Relaxed crystal structures

Ti2MnFeRuCu (P4/nmm), relaxed in r2SCAN:
{"group": "P4/nmm", "origin": 2, "cell": {"a": 4.333, "c": 8.827}, "sites": [["Ti", "4f", 0.75, 0.25, 0.3264], ["Mn", "2c", 0.25, 0.25, 0.1471], ["Fe", "2c", 0.25, 0.25, 0.844], ["Ru", "2c", 0.25, 0.25, 0.4979], ["Cu", "2a", 0.75, 0.25, 0]]}

Ti2MnFeRuCu (P4/nmm), relaxed in r2SCAN:
{"group": "P4/nmm", "origin": 2, "cell": {"a": 3.071, "c": 17.37}, "sites": [["Cu", "2c", 0.25, 0.25, 0.0354], ["Ti", "2c", 0.25, 0.25, 0.8792], ["Ru", "2c", 0.25, 0.25, 0.2022], ["Ti", "2c", 0.25, 0.25, 0.7026], ["Fe", "2c", 0.25, 0.25, 0.374], ["Mn", "2c", 0.25, 0.25, 0.5404]]}

Ti2MnFeRuCu (P4/mmm), relaxed in r2SCAN:
{"group": "P4/mmm", "cell": {"a": 3.05, "c": 17.77}, "sites": [["Fe", "1a", 0, 0, 0], ["Ti", "2h", 0.5, 0.5, 0.0809], ["Ru", "2g", 0, 0, 0.1704], ["Ti", "2h", 0.5, 0.5, 0.2528], ["Cu", "2g", 0, 0, 0.3386], ["Mn", "2h", 0.5, 0.5, 0.4183], ["Fe", "1b", 0, 0, 0.5]]}

Ti2MnFeRuCu (P4mm), relaxed in r2SCAN:
{"group": "P4mm", "cell": {"a": 3.055, "c": 17.428}, "sites": [["Fe", "1a", 0, 0, 0], ["Ti", "1b", 0.5, 0.5, 0.0859], ["Ru", "1a", 0, 0, 0.1725], ["Ti", "1b", 0.5, 0.5, 0.2624], ["Fe", "1a", 0, 0, 0.3441], ["Mn", "1b", 0.5, 0.5, 0.4259], ["Mn", "1a", 0, 0, 0.5085], ["Cu", "1b", 0.5, 0.5, 0.5878], ["Cu", "1a", 0, 0, 0.6588], ["Ti", "1b", 0.5, 0.5, 0.7443], ["Ru", "1a", 0, 0, 0.8272], ["Ti", "1b", 0.5, 0.5, 0.9197]]}

Ti2MnFeRuCu (P4/nmm), relaxed in r2SCAN:
{"group": "P4/nmm", "origin": 2, "cell": {"a": 3.067, "c": 17.601}, "sites": [["Fe", "2c", 0.25, 0.25, 0.0371], ["Ti", "2c", 0.25, 0.25, 0.8789], ["Ru", "2c", 0.25, 0.25, 0.2111], ["Ti", "2c", 0.25, 0.25, 0.7062], ["Cu", "2c", 0.25, 0.25, 0.3803], ["Mn", "2c", 0.25, 0.25, 0.5404]]}

Ti2MnFeRuCu (Pmm2), relaxed in r2SCAN:
{"group": "Pmm2", "cell": {"a": 3.072, "b": 4.161, "c": 12.817}, "sites": [["Ti", "1a", 0, 0, 0], ["Fe", "1d", 0.5, 0.5, 0.0002], ["Ti", "1b", 0, 0.5, 0.1691], ["Ru", "1c", 0.5, 0, 0.1685], ["Ti", "1a", 0, 0, 0.3451], ["Ru", "1d", 0.5, 0.5, 0.3419], ["Ti", "1b", 0, 0.5, 0.5093], ["Fe", "1c", 0.5, 0, 0.51], ["Mn", "1a", 0, 0, 0.6706], ["Mn", "1d", 0.5, 0.5, 0.6853], ["Cu", "1b", 0, 0.5, 0.8453], ["Cu", "1c", 0.5, 0, 0.833]]}

MnCu (P4/nmm), relaxed in r2SCAN:
{"group": "P4/nmm", "origin": 2, "cell": {"a": 3.083, "c": 5.439}, "sites": [["Cu", "2c", 0.25, 0.25, 0.1164], ["Mn", "2c", 0.25, 0.25, 0.6313]]}

Ti2MnFeRuCu (P4/nmm), relaxed in r2SCAN:
{"group": "P4/nmm", "origin": 2, "cell": {"a": 3.054, "c": 52.387}, "sites": [["Fe", "2c", 0.25, 0.25, 0.0124], ["Ti", "2c", 0.25, 0.25, 0.9587], ["Ru", "2c", 0.25, 0.25, 0.0705], ["Ti", "2c", 0.25, 0.25, 0.9001], ["Fe", "2c", 0.25, 0.25, 0.1277], ["Ti", "2c", 0.25, 0.25, 0.8446], ["Ru", "2c", 0.25, 0.25, 0.1849], ["Ti", "2c", 0.25, 0.25, 0.786], ["Fe", "2c", 0.25, 0.25, 0.2422], ["Ti", "2c", 0.25, 0.25, 0.7309], ["Ru", "2c", 0.25, 0.25, 0.2998], ["Ti", "2c", 0.25, 0.25, 0.6725], ["Cu", "2c", 0.25, 0.25, 0.3562], ["Cu", "2c", 0.25, 0.25, 0.6199], ["Mn", "2c", 0.25, 0.25, 0.4064], ["Mn", "2c", 0.25, 0.25, 0.5659], ["Cu", "2c", 0.25, 0.25, 0.4603], ["Mn", "2c", 0.25, 0.25, 0.5135]]}

Ti2MnFeRuCu (P4/nmm), relaxed in r2SCAN:
{"group": "P4/nmm", "origin": 2, "cell": {"a": 3.047, "c": 87.376}, "sites": [["Fe", "2c", 0.25, 0.25, 0.0074], ["Ti", "2c", 0.25, 0.25, 0.9752], ["Ru", "2c", 0.25, 0.25, 0.0423], ["Ti", "2c", 0.25, 0.25, 0.94], ["Fe", "2c", 0.25, 0.25, 0.0767], ["Ti", "2c", 0.25, 0.25, 0.9067], ["Ru", "2c", 0.25, 0.25, 0.1109], ["Ti", "2c", 0.25, 0.25, 0.8715], ["Fe", "2c", 0.25, 0.25, 0.1452], ["Ti", "2c", 0.25, 0.25, 0.8382], ["Ru", "2c", 0.25, 0.25, 0.1794], ["Ti", "2c", 0.25, 0.25, 0.803], ["Fe", "2c", 0.25, 0.25, 0.2137], ["Ti", "2c", 0.25, 0.25, 0.7697], ["Ru", "2c", 0.25, 0.25, 0.248], ["Ti", "2c", 0.25, 0.25, 0.7346], ["Fe", "2c", 0.25, 0.25, 0.2823], ["Ti", "2c", 0.25, 0.25, 0.7015], ["Ru", "2c", 0.25, 0.25, 0.3169], ["Ti", "2c", 0.25, 0.25, 0.6664], ["Cu", "2c", 0.25, 0.25, 0.3511], ["Cu", "2c", 0.25, 0.25, 0.6345], ["Cu", "2c", 0.25, 0.25, 0.3803], ["Mn", "2c", 0.25, 0.25, 0.6037], ["Mn", "2c", 0.25, 0.25, 0.4126], ["Cu", "2c", 0.25, 0.25, 0.5716], ["Mn", "2c", 0.25, 0.25, 0.4443], ["Mn", "2c", 0.25, 0.25, 0.5396], ["Cu", "2c", 0.25, 0.25, 0.4761], ["Mn", "2c", 0.25, 0.25, 0.5081]]}

Ti2MnFeRuCu (P4mm), relaxed in r2SCAN:
{"group": "P4mm", "cell": {"a": 3.055, "c": 34.858}, "sites": [["Ti", "1b", 0.5, 0.5, 0], ["Ru", "1a", 0, 0, 0.0416], ["Ti", "1b", 0.5, 0.5, 0.0877], ["Fe", "1a", 0, 0, 0.128], ["Ti", "1b", 0.5, 0.5, 0.1704], ["Ru", "1a", 0, 0, 0.2141], ["Ti", "1b", 0.5, 0.5, 0.2583], ["Fe", "1a", 0, 0, 0.2999], ["Ti", "1b", 0.5, 0.5, 0.3415], ["Ru", "1a", 0, 0, 0.3857], ["Ti", "1b", 0.5, 0.5, 0.4295], ["Fe", "1a", 0, 0, 0.4716], ["Ti", "1b", 0.5, 0.5, 0.5129], ["Ru", "1a", 0, 0, 0.5576], ["Ti", "1b", 0.5, 0.5, 0.601], ["Fe", "1a", 0, 0, 0.6437], ["Cu", "1b", 0.5, 0.5, 0.6812], ["Mn", "1a", 0, 0, 0.7204], ["Mn", "1b", 0.5, 0.5, 0.7609], ["Cu", "1a", 0, 0, 0.8004], ["Mn", "1b", 0.5, 0.5, 0.8398], ["Mn", "1a", 0, 0, 0.8814], ["Cu", "1b", 0.5, 0.5, 0.921], ["Cu", "1a", 0, 0, 0.9568]]}

Ti2MnFeRuCu (P4/nmm), relaxed in r2SCAN:
{"group": "P4/nmm", "origin": 2, "cell": {"a": 3.048, "c": 69.938}, "sites": [["Fe", "2c", 0.25, 0.25, 0.0093], ["Ti", "2c", 0.25, 0.25, 0.969], ["Ru", "2c", 0.25, 0.25, 0.0529], ["Ti", "2c", 0.25, 0.25, 0.9251], ["Fe", "2c", 0.25, 0.25, 0.0958], ["Ti", "2c", 0.25, 0.25, 0.8834], ["Ru", "2c", 0.25, 0.25, 0.1386], ["Ti", "2c", 0.25, 0.25, 0.8394], ["Fe", "2c", 0.25, 0.25, 0.1814], ["Ti", "2c", 0.25, 0.25, 0.7978], ["Ru", "2c", 0.25, 0.25, 0.2242], ["Ti", "2c", 0.25, 0.25, 0.7539], ["Fe", "2c", 0.25, 0.25, 0.2672], ["Ti", "2c", 0.25, 0.25, 0.7127], ["Ru", "2c", 0.25, 0.25, 0.3103], ["Ti", "2c", 0.25, 0.25, 0.6689], ["Cu", "2c", 0.25, 0.25, 0.3528], ["Cu", "2c", 0.25, 0.25, 0.6293], ["Mn", "2c", 0.25, 0.25, 0.3905], ["Mn", "2c", 0.25, 0.25, 0.5887], ["Cu", "2c", 0.25, 0.25, 0.431], ["Mn", "2c", 0.25, 0.25, 0.5493], ["Mn", "2c", 0.25, 0.25, 0.4712], ["Cu", "2c", 0.25, 0.25, 0.5091]]}

Ti2MnFeRuCu (P4/nmm), relaxed in r2SCAN:
{"group": "P4/nmm", "origin": 2, "cell": {"a": 3.042, "c": 35.309}, "sites": [["Ti", "2c", 0.25, 0.25, 0.0618], ["Ti", "2c", 0.25, 0.25, 0.1443], ["Ti", "2c", 0.25, 0.25, 0.2315], ["Ti", "2c", 0.25, 0.25, 0.3186], ["Mn", "2c", 0.25, 0.25, 0.4061], ["Mn", "2c", 0.25, 0.25, 0.6355], ["Fe", "2c", 0.25, 0.25, 0.8966], ["Fe", "2c", 0.25, 0.25, 0.9816], ["Ru", "2c", 0.25, 0.25, 0.7242], ["Ru", "2c", 0.25, 0.25, 0.8112], ["Cu", "2c", 0.25, 0.25, 0.4817], ["Cu", "2c", 0.25, 0.25, 0.5542]]}
